Relaxed structures: Cmcm HfSi2(010) on Pna21 CdP2(100)

2 cells of HfSi2(010) on 1 of CdP2(100), with [10-1] along [001]; the film is strained by +4.8% and +0.3% in the plane and −1.7% along its normal. The learned potential PET-MAD placed the film on the substrate, for up to three pairs of terminations. DFT then relaxed up to 6 Å on each side of the interface, with the rest of the substrate held and the rest of the film rigid, and the same atoms of each slab alone.

The interface (8 Cd, 8 Hf, 16 P and 16 Si atoms), relaxed in r2SCAN+rVV10:
48
Lattice="5.1701 0 0 0 5.4024 0 0 0 44.8" pbc="T T F"
P 4.522 2.498 6.537
Cd 2.795 0.645 6.822
P 3.411 3.843 7.829
P 0.71 1.497 7.981
P 1.788 3.017 9.088
Cd 0.014 4.845 9.428
Cd 2.588 2.16 11.321
P 4.375 0.318 11.656
P 3.357 4.176 12.78
P 0.772 1.226 12.904
P 1.79 5.085 14.028
Cd 0.003 3.242 14.363
Cd 2.588 0.541 16.281
P 4.375 2.384 16.616
P 3.357 3.927 17.739
P 0.772 1.475 17.864
P 1.79 3.019 18.987
Cd 0.003 4.861 19.323
Cd 2.574 2.182 21.243
P 4.389 0.352 21.572
P 3.196 4.3 22.649
P 0.778 1.258 22.835
Cd 4.825 3.093 24.108
P 1.963 5.347 24.166
Hf 3.433 1.204 26.254
Hf 1.031 4.135 26.428
Si 3.62 3.912 26.453
Si 0.879 1.4 26.947
Si 2.268 2.758 28.425
Si 4.721 5.392 28.404
Hf 2.174 0.064 29.221
Hf 4.815 2.712 29.203
Si 0.908 1.378 31.29
Si 3.493 1.384 31.278
Si 0.908 4.085 31.278
Si 3.493 4.079 31.29
Hf 4.781 0.032 33.364
Hf 2.196 2.733 33.364
Si 2.197 0.032 34.091
Si 4.782 2.733 34.091
Si 3.489 1.381 35.65
Si 0.904 4.083 35.65
Hf 0.904 1.38 36.267
Hf 3.49 4.081 36.267
Si 2.198 0.035 38.382
Si 4.788 0.026 38.379
Si 2.203 2.727 38.379
Si 4.783 2.736 38.382

The strained slab of Cmcm HfSi2(010) alone (8 Hf and 16 Si atoms), relaxed in r2SCAN+rVV10:
24
Lattice="5.1701 0 0 0 5.4024 0 0 0 25.6" pbc="T T F"
Hf 3.467 1.382 6.803
Hf 0.882 4.084 6.803
Si 0.882 1.383 6.916
Si 3.467 4.084 6.916
Si 4.76 0.031 8.775
Si 2.175 2.732 8.775
Hf 2.175 0.031 9.568
Hf 4.76 2.732 9.568
Si 3.467 1.384 11.639
Si 0.882 4.085 11.639
Si 0.882 1.379 11.651
Si 3.467 4.08 11.651
Hf 4.755 0.033 13.724
Hf 2.17 2.734 13.724
Si 2.171 0.033 14.451
Si 4.756 2.734 14.451
Si 3.463 1.382 16.01
Si 0.878 4.083 16.01
Hf 0.879 1.381 16.627
Hf 3.464 4.082 16.627
Si 2.172 0.035 18.742
Si 4.762 0.027 18.739
Si 2.177 2.728 18.739
Si 4.757 2.736 18.742

The interface (8 Cd, 8 Hf, 16 P and 16 Si atoms), relaxed in r2SCAN+rVV10:
48
Lattice="5.1701 0 0 0 5.4024 0 0 0 46.08" pbc="T T F"
P 4.522 2.498 6.832
Cd 2.795 0.645 7.117
P 3.411 3.843 8.124
P 0.71 1.497 8.277
P 1.788 3.017 9.383
Cd 0.014 4.845 9.723
Cd 2.588 2.16 11.616
P 4.375 0.318 11.951
P 3.357 4.176 13.075
P 0.772 1.226 13.199
P 1.79 5.085 14.323
Cd 0.003 3.242 14.658
Cd 2.588 0.541 16.576
P 4.375 2.384 16.911
P 3.357 3.927 18.035
P 0.772 1.475 18.159
P 1.79 3.019 19.283
Cd 0.003 4.861 19.618
Cd 2.708 2.266 21.531
P 4.491 0.414 21.864
P 3.466 4.291 23.007
P 0.902 1.32 23.092
P 1.865 5.164 24.255
Cd 0.108 3.289 24.528
Si 2.02 0.172 26.543
Si 4.523 2.818 26.945
Hf 4.572 0.128 27.485
Hf 1.95 2.852 27.48
Si 0.692 1.503 29.557
Si 3.273 1.477 29.555
Si 0.688 4.185 29.56
Si 3.272 4.211 29.556
Hf 1.975 0.142 31.659
Hf 4.56 2.843 31.659
Si 4.561 0.142 32.386
Si 1.976 2.843 32.386
Si 0.686 1.491 33.917
Si 3.271 4.192 33.917
Hf 3.272 1.492 34.647
Hf 0.687 4.193 34.647
Si 1.979 0.146 36.742
Si 4.562 0.139 36.746
Si 1.977 2.84 36.746
Si 4.564 2.847 36.742
Hf 0.682 1.49 38.793
Hf 3.267 4.191 38.793
Si 3.267 1.491 39.446
Si 0.681 4.192 39.446

The strained slab of Cmcm HfSi2(010) alone (8 Hf and 16 Si atoms), relaxed in r2SCAN+rVV10:
24
Lattice="5.1701 0 0 0 5.4024 0 0 0 25.6" pbc="T T F"
Si 2.361 0.358 6.612
Si 4.946 3.06 6.612
Hf 4.947 0.359 7.146
Hf 2.361 3.06 7.146
Si 1.069 1.709 9.214
Si 3.654 1.71 9.215
Si 1.069 4.411 9.215
Si 3.654 4.41 9.214
Hf 2.362 0.359 11.306
Hf 4.947 3.06 11.306
Si 4.947 0.359 12.033
Si 2.362 3.06 12.033
Si 1.073 1.708 13.563
Si 3.658 4.409 13.563
Hf 3.658 1.709 14.294
Hf 1.073 4.41 14.294
Si 2.366 0.363 16.388
Si 4.948 0.356 16.393
Si 2.363 3.057 16.393
Si 4.951 3.064 16.388
Hf 1.068 1.707 18.44
Hf 3.653 4.409 18.44
Si 3.653 1.708 19.093
Si 1.068 4.409 19.093

The interface (8 Cd, 8 Hf, 16 P and 16 Si atoms), relaxed in r2SCAN+rVV10:
48
Lattice="5.1701 0 0 0 5.4024 0 0 0 44.8" pbc="T T F"
P 4.522 2.498 6.565
Cd 2.795 0.645 6.851
P 3.411 3.843 7.858
P 0.71 1.497 8.01
P 1.788 3.017 9.116
Cd 0.014 4.845 9.456
Cd 2.588 2.16 11.35
P 4.375 0.318 11.684
P 3.357 4.176 12.808
P 0.772 1.226 12.932
P 1.79 5.085 14.056
Cd 0.003 3.242 14.391
Cd 2.588 0.541 16.309
P 4.375 2.384 16.644
P 3.357 3.927 17.768
P 0.772 1.475 17.892
P 1.79 3.019 19.016
Cd 0.003 4.861 19.351
Cd 2.6 2.147 21.261
P 4.385 0.303 21.602
P 3.329 4.191 22.726
P 0.795 1.211 22.832
P 1.698 5.002 23.979
Cd 5.096 3.148 24.259
Si 1.95 0.17 26.268
Si 1.741 2.553 26.515
Si 4.456 5.369 26.477
Si 4.266 2.428 26.551
Hf 3.05 3.984 28.497
Hf 0.476 1.281 28.623
Si 3.06 1.291 29.217
Si 0.466 3.986 29.227
Si 4.351 2.636 30.8
Si 1.782 5.326 30.813
Hf 1.778 2.629 31.506
Hf 4.363 5.33 31.506
Si 0.485 1.28 33.579
Si 3.071 1.274 33.591
Si 0.485 3.975 33.591
Si 3.07 3.981 33.579
Hf 4.36 2.627 35.637
Hf 1.775 5.328 35.637
Si 1.775 2.627 36.417
Si 4.36 5.329 36.417
Si 0.481 1.276 38.192
Si 3.067 3.977 38.192
Hf 3.066 1.275 38.371
Hf 0.481 3.977 38.371

The strained slab of Cmcm HfSi2(010) alone (8 Hf and 16 Si atoms), relaxed in r2SCAN+rVV10:
24
Lattice="5.1701 0 0 0 5.4024 0 0 0 25.6" pbc="T T F"
Si 1.722 2.329 6.822
Si 4.501 2.318 6.791
Si 4.492 5.35 6.821
Si 1.713 5.361 6.791
Hf 3.108 3.84 8.749
Hf 0.522 1.137 9.06
Si 3.107 1.139 9.5
Si 0.523 3.839 9.546
Si 4.383 2.496 11.147
Si 1.832 5.183 11.148
Hf 1.815 2.489 11.874
Hf 4.4 5.19 11.874
Si 0.522 1.14 13.946
Si 3.107 3.841 13.946
Si 3.107 1.134 13.958
Si 0.522 3.835 13.958
Hf 4.397 2.487 16.004
Hf 1.812 5.188 16.004
Si 1.812 2.488 16.785
Si 4.397 5.189 16.785
Si 0.518 1.136 18.56
Si 3.103 3.837 18.56
Hf 3.102 1.135 18.739
Hf 0.517 3.837 18.739
